Relaxed structures: amorphous SiO2/HfO2 with an oxide layer of 75% Nb and 25% Sm

Each slab has the added oxide between SiO2 below and HfO2 above. Learned potentials melted, quenched and relaxed it. DFT then relaxed only its middle, for up to 12 steps.

A slab (Hf24Nb6O114Si24Sm2), relaxed in r2SCAN:
170
Lattice="10.5 0 0 0 10.5 0 0 0 30" pbc="T T F"
O 6.755 5.609 5.489
O 3.919 6.022 5.48
O 9.316 6.219 5.497
O 10.026 8.776 5.496
O 8.464 3.611 5.664
O 1.366 6.71 5.662
O 8.96 0.891 5.878
Si 8.218 5.173 6.063
Si 10.4 7.28 6.064
O 2.693 2.35 6.176
O 5.055 3.831 6.23
Si 5.292 5.45 6.163
O 0.951 0.298 6.344
Si 9.948 10.167 6.346
Si 2.692 6.386 6.514
Si 8.991 2.382 6.583
Si 4.161 2.634 6.848
O 4.995 1.237 6.871
Si 1.38 1.749 6.942
O 0.071 2.704 6.855
O 3.12 7.67 7.408
O 5.401 6.365 7.53
O 5.299 9.043 7.482
O 2.547 5.173 7.607
O 8.339 5.241 7.682
O 10.437 7.407 7.695
O 9.418 9.768 7.844
O 8.08 2.36 7.937
Si 5.199 0.071 7.997
Si 4.609 7.704 8.065
O 3.86 3.095 8.37
O 1.715 1.569 8.505
O 6.625 0.3 8.705
Si 9.597 8.398 8.694
Si 3.162 4.442 8.935
O 3.906 0.121 8.975
O 8.208 7.57 8.963
Si 8.342 5.941 9.123
Si 7.565 1.489 9.223
O 4.562 7.851 9.666
Si 2.718 2.01 9.784
O 2.198 3.597 9.945
O 3.999 5.398 9.872
O 6.961 5.823 9.995
O 10.338 8.775 10.078
O 8.453 0.504 10.203
O 6.717 2.519 10.16
O 9.55 5.631 10.168
O 4.165 1.941 10.684
Si 4.046 6.713 10.8
O 6.898 8.496 10.909
O 1.931 1.096 10.972
Sm 3.343 9.598 10.996
Si 7.57 9.967 11.189
Si 5.669 1.912 11.283
Si 6.784 6.889 11.254
O 2.779 7.448 11.367
O 6.266 0.376 11.541
Si 10.191 8.828 11.716
Si 9.483 5.983 11.784
O 5.299 6.591 11.816
O 10.39 7.279 12.146
O 8.796 9.521 12.183
Si 1.048 0.996 12.332
O 10.289 2.01 12.254
O 7.982 6.421 12.253
O 0.847 9.847 12.283
O 9.892 4.65 12.561
O 5.7 2.658 12.687
O 4.237 9.917 12.942
Si 9.777 3.211 13.254
O 1.8 1.338 13.741
O 8.296 2.823 13.753
O 6.396 8.285 13.929
Nb 6.566 2.503 14.44
O 5.847 4.413 14.494
Nb 5.097 9.434 14.484
O 6.19 0.704 14.563
O 0.248 3.28 14.554
O 9.649 8.275 14.729
O 3.587 8.119 14.845
Si 0.886 1.87 15.015
O 10.17 0.794 15.103
O 3.763 0.038 15.689
Sm 7.604 7.575 15.656
O 4.112 2.936 15.868
Nb 10.109 9.555 15.888
Nb 5.281 4.586 16.223
Nb 2.763 7.422 16.346
O 1.632 1.977 16.44
O 6.638 2.842 16.371
O 3.986 5.944 16.412
O 6.054 9.029 16.462
O 1.375 6.229 16.565
O 1.301 9.107 16.605
O 6.701 5.747 16.687
Nb 3.581 1.414 16.751
O 8.65 9.354 16.934
O 4.946 1.193 18.113
O 2.989 8.025 18.128
O 5.251 4.178 18.322
O 7.975 7.407 18.272
O 2.562 0.63 18.376
O 2.534 3.94 18.366
O 0.021 4.004 18.412
Hf 6.792 9.18 18.381
O 0.026 0.555 18.462
O 7.525 0.628 18.48
O 7.805 4.121 18.514
Hf 6.671 2.434 18.629
Hf 1.262 5.63 18.573
O 5.504 7.53 18.632
O 0.335 7.569 18.631
Hf 1.264 2.336 18.791
Hf 6.709 5.848 18.835
Hf 1.35 9.377 18.798
O 2.853 5.957 19.849
Hf 9.089 0.547 19.938
Hf 3.924 4.111 19.915
Hf 9.293 7.557 19.946
Hf 4.048 7.664 19.938
Hf 4 0.642 19.965
Hf 9.193 4.076 19.991
O 8.127 9.239 20.043
O 2.79 2.333 20.225
O 8.082 2.328 20.193
O 2.823 9.377 20.218
O 5.391 9.548 20.166
O 5.374 2.39 20.336
O 8.116 5.878 20.309
O 0.087 2.345 20.415
O 0.142 5.736 20.366
O 5.327 5.761 20.432
O 0.1 9.377 20.429
O 4.221 0.601 22.061
O 9.471 0.606 22.058
O 4.224 4.102 22.061
O 9.474 4.107 22.06
O 4.226 7.607 22.064
O 9.478 7.599 22.061
O 1.496 0.601 22.254
O 6.745 0.602 22.258
O 1.499 4.102 22.256
O 6.749 4.103 22.255
O 1.504 7.601 22.255
O 6.751 7.6 22.257
Hf 0.381 2.352 22.542
Hf 5.631 2.353 22.545
Hf 0.383 5.852 22.545
Hf 5.635 5.851 22.545
Hf 0.384 9.35 22.541
Hf 5.632 9.35 22.546
Hf 2.967 0.6 23.643
Hf 8.216 0.602 23.643
Hf 2.967 4.099 23.645
Hf 8.219 4.102 23.644
Hf 2.97 7.6 23.646
Hf 8.22 7.601 23.645
O 4.258 2.351 24.013
O 9.508 2.354 24.011
O 4.261 5.849 24.014
O 9.512 5.851 24.017
O 4.261 9.352 24.019
O 9.511 9.354 24.009
O 1.818 2.349 24.071
O 7.068 2.353 24.072
O 1.82 5.852 24.075
O 7.071 5.851 24.074
O 1.819 9.35 24.07
O 7.07 9.35 24.071

A slab (Hf24Nb6O114Si24Sm2), relaxed in r2SCAN:
170
Lattice="10.5 0 0 0 10.5 0 0 0 30" pbc="T T F"
O 10.09 9.16 5.404
O 9.346 1.275 5.488
O 10.116 6.56 5.473
O 9.196 4.045 5.619
O 2.081 8.043 5.713
Si 0.441 7.893 5.985
O 7.469 5.895 6.154
Si 9.2 10.285 6.179
Si 9.087 5.543 6.264
O 4.703 9.292 6.303
O 7.614 9.796 6.276
Si 9.341 2.633 6.408
O 5.853 1.203 6.47
O 4.55 5.86 6.46
Si 3.198 8.731 6.785
Si 6.062 10.117 6.815
O 5.995 3.833 6.931
Si 6.083 5.442 6.927
O 0.166 2.857 7.31
Si 6.465 2.39 7.413
O 8.076 2.392 7.388
O 2.293 9.936 7.379
O 0.282 7.858 7.626
O 10.027 10.475 7.585
O 1.754 5.787 7.728
Si 3.392 6.002 7.661
O 9.614 5.577 7.841
O 3.493 7.612 7.938
Si 1.002 10.329 8.279
O 6.267 6.156 8.37
Si 0.398 6.431 8.437
O 6.15 9.936 8.431
O 3.85 4.76 8.631
O 1.461 1.271 8.86
O 6.029 2.026 8.93
Si 0.568 2.601 8.852
O 1.441 3.802 9.426
Si 6.22 0.575 9.615
O 0.978 9.457 9.671
O 9.749 2.308 9.787
Si 3.012 3.963 9.775
O 3.651 2.488 9.947
Si 6.522 6.416 9.95
O 0.749 6.543 9.971
O 7.925 5.629 10.306
O 6.398 7.938 10.341
O 7.634 0.701 10.411
O 4.999 0.41 10.731
Si 8.72 1.802 10.92
O 5.512 5.593 10.99
Si 3.674 1.365 11.097
Si 1.751 9.467 11.123
O 3.048 4.715 11.191
O 2.366 0.489 11.295
O 2.989 8.482 11.287
O 10.109 4.749 11.442
Si 0.193 6.262 11.444
O 7.993 3.182 11.5
Si 8.494 4.728 11.488
O 9.622 7.4 11.818
Sm 5.114 8.525 12.031
O 9.442 1.154 12.226
O 0.658 9.294 12.342
O 3.739 2.22 12.502
Nb 4.471 5.029 12.47
O 1.099 6.571 12.786
O 8.173 5.274 13.032
O 1.05 2.498 13.243
O 4.147 6.639 13.243
Si 0.09 7.982 13.181
O 6.719 7.551 13.31
O 5.781 4.053 13.472
O 5.466 10.314 13.525
Si 2.622 2.774 13.566
O 2.978 4.332 13.749
Si 7.924 6.772 13.901
Nb 9.976 1.706 13.973
O 7.708 1.778 14.168
O 9.309 7.553 14.202
Hf 7.454 3.811 14.482
O 1.083 8.3 14.59
Sm 2.384 6.407 14.748
Nb 6.379 0.522 14.877
O 2.774 2.008 14.967
O 10.433 0.388 15.084
O 9.564 3.258 15.147
O 7.509 5.853 15.265
O 7.249 9.525 15.577
O 5.047 1.379 15.924
O 4.192 5.775 16.14
O 6.569 3.646 16.247
O 1.478 4.831 16.15
Hf 1.036 9.203 16.383
O 2.848 10.171 16.411
Nb 3.067 1.464 16.704
Hf 6.032 5.649 16.755
O 7.279 1.138 16.901
O 9.631 8.702 16.868
Hf 0.125 3.606 17.053
O 2.019 7.608 17.061
O 1.285 1.991 17.229
Nb 8.222 9.764 17.301
O 3.879 3.157 17.408
Hf 2.996 4.907 17.573
O 6.217 7.409 17.58
Nb 6.008 2.289 17.723
O 9.011 3.872 18.199
O 9.18 0.379 18.376
O 4.692 1.068 18.406
O 5.636 4.603 18.436
O 1.266 4.397 18.596
O 1.331 9.797 18.57
O 7.357 9.131 18.915
O 3.537 6.27 18.977
Si 5.992 8.148 19.005
Hf 2.524 8.168 19.003
O 4.582 8.984 19.025
O 7.009 2.024 19.334
O 1.156 7.183 19.947
Hf 8.434 3.478 20.052
O 2.724 1.44 20.22
O 5.976 7.091 20.204
Hf 4.368 0.229 20.299
Hf 8.243 0.209 20.315
Hf 1.026 0.443 20.269
Hf 4.982 5.37 20.336
O 9.571 1.826 20.432
Hf 1.244 5.325 20.404
O 6.571 4.241 20.841
O 3.071 4.55 20.848
O 9.959 4.505 20.831
O 2.776 9.48 20.77
O 9.889 9.708 20.84
O 6.319 10.153 20.862
O 1.167 0.399 22.485
O 4.679 0.393 22.489
O 8.179 0.398 22.486
O 1.162 5.646 22.482
O 4.678 5.643 22.484
O 8.166 5.649 22.485
O 1.167 3.123 22.675
O 4.67 3.117 22.673
O 8.168 3.122 22.677
O 1.173 8.373 22.671
O 4.675 8.37 22.677
O 8.174 8.371 22.682
Hf 2.919 4.236 22.963
Hf 6.419 4.24 22.968
Hf 9.917 4.241 22.966
Hf 2.924 9.489 22.968
Hf 6.426 9.489 22.971
Hf 9.923 9.493 22.969
Hf 1.168 1.656 24.067
Hf 4.671 1.655 24.068
Hf 8.171 1.655 24.068
Hf 1.17 6.906 24.062
Hf 4.673 6.903 24.065
Hf 8.172 6.903 24.069
O 2.921 0.364 24.436
O 6.427 0.365 24.44
O 9.924 0.365 24.442
O 2.92 5.613 24.427
O 6.421 5.613 24.441
O 9.917 5.615 24.437
O 2.92 2.805 24.493
O 6.417 2.806 24.497
O 9.918 2.807 24.495
O 2.921 8.053 24.493
O 6.421 8.055 24.499
O 9.926 8.056 24.495

A slab (Hf24Nb6O114Si24Sm2), relaxed in r2SCAN:
170
Lattice="10.5 0 0 0 10.5 0 0 0 30" pbc="T T F"
O 8.869 8.301 5.392
O 10.175 5.834 5.513
O 0.759 0.532 5.649
O 6.502 7.397 5.639
O 6.655 10.052 5.642
O 0.396 3.266 5.695
O 6.299 2.237 5.778
O 8.28 4 5.793
O 0.887 8.255 5.954
Si 7.415 8.677 6.036
Si 10.03 7.358 6.08
Si 9.808 4.388 6.188
O 5.803 4.938 6.191
Si 6.811 3.659 6.385
Si 0.844 1.93 6.5
Si 6.358 0.833 6.623
Si 0.954 9.727 6.635
Si 6.037 6.415 6.834
O 2.39 1.992 7.063
O 4.859 0.7 7.339
O 2.43 9.941 7.303
O 7.738 0.859 7.522
O 4.779 7.23 7.476
O 9.678 7.114 7.643
O 10.222 1.77 7.699
O 7.6 8.695 7.678
O 10.159 9.803 7.657
Si 3.263 0.778 7.773
O 9.866 4.404 7.802
O 6.827 3.411 7.981
O 7.197 6.24 7.993
Si 9.21 0.554 8.169
Si 8.287 7.394 8.411
O 2.878 5.903 8.543
O 4.265 3.652 8.8
Si 3.914 7.117 8.819
O 1.601 3.824 9.13
Si 5.814 3.383 9.194
Si 0.02 4.158 9.249
O 3.224 0.957 9.389
Si 3.013 4.519 9.36
O 3.075 8.365 9.417
O 8.966 0.358 9.761
O 6.073 1.976 9.92
O 4.908 6.738 10.048
O 8.418 7.33 10.021
O 10.184 5.464 10.137
O 10.042 2.923 10.18
O 6.245 4.547 10.193
O 3.301 4.867 10.936
O 0.92 8.376 10.923
Si 3.085 0.962 11.01
Si 9.082 6.221 11.035
Si 2.525 8.497 10.953
Si 8.736 0.299 11.377
O 1.779 1.859 11.409
Si 4.219 6.145 11.402
Si 6.032 1.734 11.52
O 2.908 9.947 11.53
Si 0.266 2.463 11.57
O 7.173 0.608 11.791
O 4.45 1.441 11.783
Si 6.551 4.624 11.761
O 8.031 5.25 11.807
O 3.248 7.352 11.913
O 9.17 9.367 11.961
O 9.725 1.359 12.119
O 6.44 3.106 12.339
O 9.805 6.898 12.312
Si 10.453 8.407 12.258
O 5.402 5.622 12.394
O 0.294 3.757 12.566
O 0.831 8.672 13.527
Nb 10.245 4.478 14.266
O 8.478 4.425 14.592
O 3.797 0.032 14.902
O 0.363 3.173 15.302
O 0.431 6.012 15.277
Sm 2.09 8.972 15.26
O 0.531 0.046 15.68
O 3.453 6.892 15.811
O 5.849 2.051 16.034
Nb 4.049 1.088 16.336
O 6.418 6.581 16.35
O 7.279 9.688 16.422
Sm 7.289 4.143 16.541
O 2.568 2.139 16.596
Hf 0.457 1.589 16.663
O 8.883 1.938 16.873
O 9.248 7.528 16.857
Nb 7.523 7.988 17.041
Nb 4.528 6.422 17.137
Nb 0.336 6.234 17.166
O 2.788 10.086 17.232
Hf 7.13 1.074 17.281
O 5.176 4.561 17.338
O 9.408 4.878 17.493
O 1.819 5.14 17.503
O 1.247 7.978 17.566
O 5.138 0.419 17.846
O 4.718 8.041 18.061
O 0.805 0.724 18.554
O 6.882 2.798 18.569
Nb 1.902 9.473 18.764
O 7.187 8.052 18.859
O 7.274 0.173 19.145
O 3.92 5.715 19.089
O 7.281 5.307 19.218
Hf 5.555 9.512 19.325
Hf 5.484 4.127 19.432
Hf 2.069 4.52 19.397
O 0.195 6.053 19.368
Hf 9.237 4.422 19.536
O 3.5 3.09 19.561
O 0.58 3.251 19.598
O 3.546 10.146 19.687
O 2.287 7.914 20.1
O 0.413 9.459 20.119
O 8.908 2.652 20.415
Hf 0.092 1.199 20.486
Hf 3.844 1.431 20.719
Hf 7.299 1.503 20.665
Hf 7.276 6.826 20.676
Hf 3.839 6.863 20.772
Hf 0.202 7.53 20.816
O 5.492 8.012 20.777
O 5.609 2.686 20.851
O 8.849 7.98 20.906
O 5.536 0.202 21.118
O 5.488 5.448 21.147
O 1.956 0.925 21.215
O 8.905 5.425 21.218
O 2.193 5.476 21.179
O 8.944 0.325 21.255
O 0.242 1.471 22.818
O 3.745 1.466 22.817
O 7.25 1.47 22.821
O 0.245 6.722 22.83
O 3.747 6.717 22.826
O 7.253 6.719 22.825
O 0.249 4.194 23.026
O 3.745 4.19 23.015
O 7.25 4.193 23.02
O 0.249 9.441 23.017
O 3.75 9.439 23.012
O 7.253 9.442 23.015
Hf 2 0.056 23.297
Hf 5.501 0.057 23.301
Hf 9.001 0.061 23.303
Hf 1.998 5.308 23.313
Hf 5.498 5.307 23.306
Hf 8.999 5.311 23.314
Hf 0.247 2.719 24.408
Hf 3.746 2.719 24.403
Hf 7.248 2.721 24.407
Hf 0.25 7.975 24.413
Hf 3.751 7.973 24.407
Hf 7.252 7.973 24.408
O 1.995 1.425 24.768
O 5.497 1.426 24.773
O 8.997 1.428 24.778
O 1.999 3.867 24.84
O 5.494 3.868 24.83
O 8.997 3.87 24.84
O 2 6.68 24.784
O 5.503 6.677 24.778
O 8.999 6.681 24.788
O 2.003 9.122 24.831
O 5.501 9.119 24.829
O 9.001 9.124 24.835

A slab (Hf24Nb6O114Si24Sm2), relaxed in r2SCAN:
170
Lattice="10.5 0 0 0 10.5 0 0 0 30" pbc="T T F"
O 4.819 0.511 5.445
O 2.461 5.691 5.608
O 5.513 8.206 5.596
O 7.657 6.452 5.75
O 1.726 8.403 5.712
O 7.354 10.024 5.712
O 10.147 10.12 5.685
O 2.208 0.648 5.773
O 3.628 3.132 5.799
O 5.112 5.533 5.785
O 10.402 6.494 5.979
Si 5.764 9.775 6.04
Si 3.611 1.467 6.121
Si 3.704 4.766 6.211
Si 6.106 6.777 6.188
Si 1.471 6.856 6.246
Si 1.202 9.896 6.191
Si 8.765 9.824 6.529
Si 8.962 6.721 6.72
O 8.879 8.307 7.125
O 5.441 9.821 7.647
O 8.666 0.412 7.719
O 3.866 1.414 7.722
O 3.632 4.993 7.832
O 6.324 6.992 7.794
O 1.096 9.805 7.795
O 8.414 3.063 7.867
O 1.766 6.825 7.855
O 8.94 5.704 8
Si 5.03 0.634 8.538
Si 7.987 1.631 8.516
O 6.371 1.542 8.589
Si 3.048 6.274 8.676
Si 8.961 4.293 8.797
O 4.09 7.516 8.875
O 1.253 1.498 9.111
O 0.04 3.918 9.157
Si 5.632 7.106 9.209
Si 1.037 10.388 9.3
O 4.512 0.528 10.048
Si 0.802 2.762 10.037
O 5.845 5.638 9.974
O 10.108 10.181 10.049
O 8.344 1.608 10.062
O 8.165 4.471 10.192
O 2.78 5.973 10.23
O 6.261 8.234 10.187
O 2.039 9.65 10.351
O 2.09 3.447 10.679
Si 9.419 0.832 10.954
Si 7 5.155 11.066
O 10.477 2.033 11.27
Si 4.536 0.848 11.641
Si 3.339 6.423 11.696
Si 6.291 7.706 11.738
O 7.425 6.543 11.805
Si 2.354 9.293 11.915
O 4.82 7.054 12.001
O 3.902 2.286 12.085
Si 2.769 3.47 12.138
O 2.4 7.684 12.139
O 8.658 0.155 12.18
O 6.067 0.827 12.154
O 6.6 4.177 12.303
O 3.734 10.083 12.278
O 3.302 4.982 12.443
O 6.713 8.866 12.736
Si 7.201 10.405 12.832
O 1.262 9.873 12.995
O 1.632 3.195 13.256
Si 6.537 4.148 13.944
O 7.427 0.156 14.389
O 5.155 4.916 14.409
O 6.511 2.608 14.472
O 2.527 1.253 14.842
O 7.657 4.958 14.778
Nb 1.259 10.358 14.839
O 0.022 1.338 14.956
Nb 1.027 3.03 15.06
O 2.861 8.953 15.138
O 2.533 4.575 15.316
O 10.24 4.291 15.375
O 10.309 9.006 15.432
Nb 7.255 1.399 15.826
Nb 4.134 4.952 15.966
Hf 8.659 4.863 16.481
O 8.067 2.93 16.611
O 8.412 0.004 16.731
O 5.81 0.641 16.707
O 4.757 3.378 16.694
O 4.322 6.813 16.653
O 8.275 7.011 16.657
Nb 9.042 8.761 16.729
Sm 3.542 1.429 16.829
Nb 2.945 8.294 16.835
O 1.556 2.868 16.88
O 1.556 7.102 16.879
O 1.785 10.185 16.949
O 4.532 9.029 18.181
O 10.124 5.03 18.271
O 10.098 8.667 18.314
O 7.491 4.931 18.389
Sm 6.06 6.921 18.396
O 4.882 4.99 18.621
O 7.407 8.829 18.551
O 10.261 1.559 18.665
O 2.167 5.057 18.718
O 2.292 1.526 18.784
O 7.362 1.625 18.831
O 4.881 1.686 18.76
O 2.107 8.52 18.81
Hf 0.92 3.306 18.853
Hf 0.954 6.695 18.853
Hf 0.936 10.403 18.935
Hf 6.115 10.466 18.898
Hf 6.064 3.375 19.021
Hf 8.713 5.119 20.084
Hf 8.833 1.577 20.173
Hf 3.566 5.159 20.191
O 9.886 6.859 20.155
O 4.61 6.99 20.172
Hf 8.66 8.583 20.181
Hf 3.552 8.664 20.225
Hf 3.571 1.646 20.312
O 9.877 3.42 20.285
O 9.895 10.242 20.337
O 4.722 10.329 20.426
O 7.399 6.842 20.543
O 2.111 3.311 20.605
O 4.681 3.401 20.55
O 7.348 3.482 20.626
O 2.093 6.792 20.633
O 7.366 10.315 20.643
O 2.119 10.354 20.646
O 3.261 1.602 22.293
O 8.513 1.602 22.311
O 3.256 5.101 22.293
O 8.508 5.106 22.31
O 3.262 8.615 22.294
O 8.517 8.612 22.311
O 0.731 1.602 22.497
O 5.987 1.604 22.503
O 0.728 5.101 22.494
O 5.983 5.106 22.497
O 0.734 8.604 22.499
O 5.988 8.607 22.502
Hf 1.844 3.352 22.777
Hf 7.098 3.355 22.793
Hf 1.843 6.853 22.776
Hf 7.098 6.855 22.794
Hf 1.848 10.354 22.779
Hf 7.103 10.355 22.797
Hf 4.508 1.603 23.884
Hf 9.765 1.6 23.894
Hf 4.506 5.104 23.881
Hf 9.762 5.1 23.893
Hf 4.511 8.607 23.882
Hf 9.767 8.602 23.894
O 3.214 6.856 24.245
O 0.41 3.351 24.312
O 3.213 3.355 24.25
O 5.653 3.357 24.311
O 8.467 3.353 24.267
O 0.41 6.848 24.309
O 5.653 6.854 24.313
O 8.468 6.855 24.267
O 0.414 10.351 24.314
O 3.217 10.359 24.255
O 5.657 10.354 24.316
O 8.471 10.354 24.273

A slab (Hf24Nb6O114Si24Sm2), relaxed in r2SCAN:
170
Lattice="10.5 0 0 0 10.5 0 0 0 30" pbc="T T F"
O 3.032 5.545 5.405
O 1.016 7.548 5.44
O 3.666 2.724 5.482
O 10.329 9.98 5.63
O 8.821 7.913 5.706
O 6.169 8.656 5.83
O 4.324 0.111 5.867
O 1.853 0.997 6.013
O 9.912 2.078 6.127
O 6.963 6.157 6.07
Si 2.386 6.914 6.087
O 3.54 8.05 6.068
Si 10.304 8.427 6.109
Si 3.625 4.202 6.171
Si 3.38 1.358 6.334
Si 0.332 0.782 6.449
Si 7.364 7.682 6.374
Si 4.714 9.126 6.411
O 5.187 4.408 6.539
O 7.902 3.769 6.559
O 10.488 4.592 6.85
Si 6.7 4.818 6.916
Si 9.413 3.357 6.994
O 2.556 3.998 7.395
O 1.871 6.428 7.571
O 10.494 8.426 7.739
Si 1.29 4.928 7.807
O 3.558 1.579 7.941
O 7.48 7.823 7.973
O 4.841 9.188 8.013
O 0.295 0.471 8.052
O 6.757 5.049 8.527
O 9.469 2.91 8.555
Si 10.331 9.633 8.828
O 4.723 3.605 9.155
O 8.772 9.811 9.167
Si 4.085 2.089 9.346
O 0.935 4.513 9.319
Si 7.755 8.575 9.361
Si 5.587 4.895 9.646
Si 4.992 9.632 9.57
O 4.625 6.206 9.72
O 4.931 0.755 9.843
Si 10.067 3.781 9.817
O 6.47 9.224 10.028
O 0.65 9.25 10.158
O 8.379 7.451 10.297
O 2.865 2.149 10.424
O 9.235 5.02 10.426
O 4.019 8.684 10.496
O 10.275 2.747 11.037
Si 4.355 7.167 11.043
O 6.276 4.745 11.112
Si 9.094 6.397 11.256
O 10.47 7.136 11.74
Si 0.295 8.749 11.662
O 5.794 7.215 11.846
Si 3.075 2.09 12.021
O 3.339 6.463 12.072
O 9.458 9.526 12.157
Si 6.515 5.842 12.317
O 4.316 2.991 12.491
O 8.107 6.082 12.506
Si 0.12 2.689 12.605
O 1.555 9.123 12.589
O 3.402 0.645 12.689
O 1.759 2.776 12.727
O 7.385 0.617 12.91
Si 8.866 0.122 13.195
O 9.979 1.351 13.25
O 10.102 3.863 13.585
Sm 3.502 4.876 13.59
O 5.826 5.312 13.683
Sm 5.505 1.259 13.808
Nb 2.561 9.835 14.07
O 7.767 3.213 14.623
O 4.393 9.714 14.665
O 8.976 9.948 14.687
O 1.771 0.704 14.944
O 4.942 3.209 14.983
O 1.091 5.933 15.091
O 1.631 8.556 15.167
O 8.784 7.087 15.278
Nb 9.658 3.273 15.401
Nb 6.406 4.157 15.435
Nb 0.15 7.454 15.638
O 1.07 3.3 15.798
O 3.636 5.504 15.828
O 6.774 0.614 16.002
O 6.461 6.131 16.221
O 9.392 1.599 16.349
O 4.029 1.083 16.406
Si 7.675 7.22 16.473
O 6.998 8.696 16.54
Nb 8.493 10.407 16.488
O 9.307 4.59 16.589
Hf 2.241 1.806 16.664
Hf 5.15 10.009 16.678
O 9.906 8.987 16.837
Hf 1.808 5.136 16.908
O 6.665 3.493 17.126
O 4.127 8.325 17.077
Hf 4.591 6.398 17.275
O 0.39 6.73 17.372
O 2.956 3.501 17.489
O 8.354 6.912 17.929
O 2.804 6.395 18.211
O 1.638 1.349 18.474
O 8.47 10.076 18.5
O 0.764 4.356 18.617
O 5.21 5.085 18.643
Nb 9.591 5.286 18.639
O 4.543 10.189 18.679
Hf 9.858 8.404 18.886
Hf 3.245 8.6 19.032
O 1.232 9.127 18.965
Hf 6.427 3.462 19.152
O 8.402 4.119 19.32
O 4.547 2.522 19.433
Hf 2.613 3.088 19.487
O 4.647 7.468 19.773
O 6.778 1.643 19.89
O 9.936 6.613 19.866
Hf 1.098 0.36 20.343
Hf 8.245 0.402 20.432
Hf 4.805 0.68 20.446
O 9.961 1.469 20.381
Hf 4.625 5.662 20.518
O 9.813 9.418 20.731
O 2.656 1.619 20.798
O 2.988 4.561 20.782
O 3.051 9.626 20.788
O 6.19 4.456 20.899
O 6.391 9.901 20.922
O 1.137 0.371 22.541
O 4.644 0.373 22.536
O 8.147 0.367 22.545
O 1.133 5.619 22.542
O 4.643 5.618 22.538
O 8.139 5.618 22.541
O 1.138 3.094 22.73
O 4.64 3.097 22.731
O 8.138 3.09 22.731
O 1.142 8.347 22.733
O 4.646 8.348 22.721
O 8.148 8.343 22.733
Hf 2.888 4.215 23.023
Hf 6.392 4.215 23.025
Hf 9.887 4.213 23.023
Hf 2.895 9.466 23.02
Hf 6.398 9.466 23.02
Hf 9.895 9.466 23.031
Hf 1.14 1.63 24.122
Hf 4.642 1.631 24.12
Hf 8.14 1.629 24.126
Hf 1.139 6.88 24.122
Hf 4.641 6.883 24.115
Hf 8.141 6.878 24.123
O 2.896 0.342 24.487
O 6.392 0.342 24.489
O 9.895 0.341 24.502
O 2.889 5.594 24.488
O 6.392 5.593 24.494
O 9.889 5.589 24.494
O 2.895 8.033 24.544
O 6.39 8.034 24.545
O 2.889 2.783 24.55
O 6.389 2.784 24.555
O 9.888 2.781 24.551
O 9.892 8.031 24.558
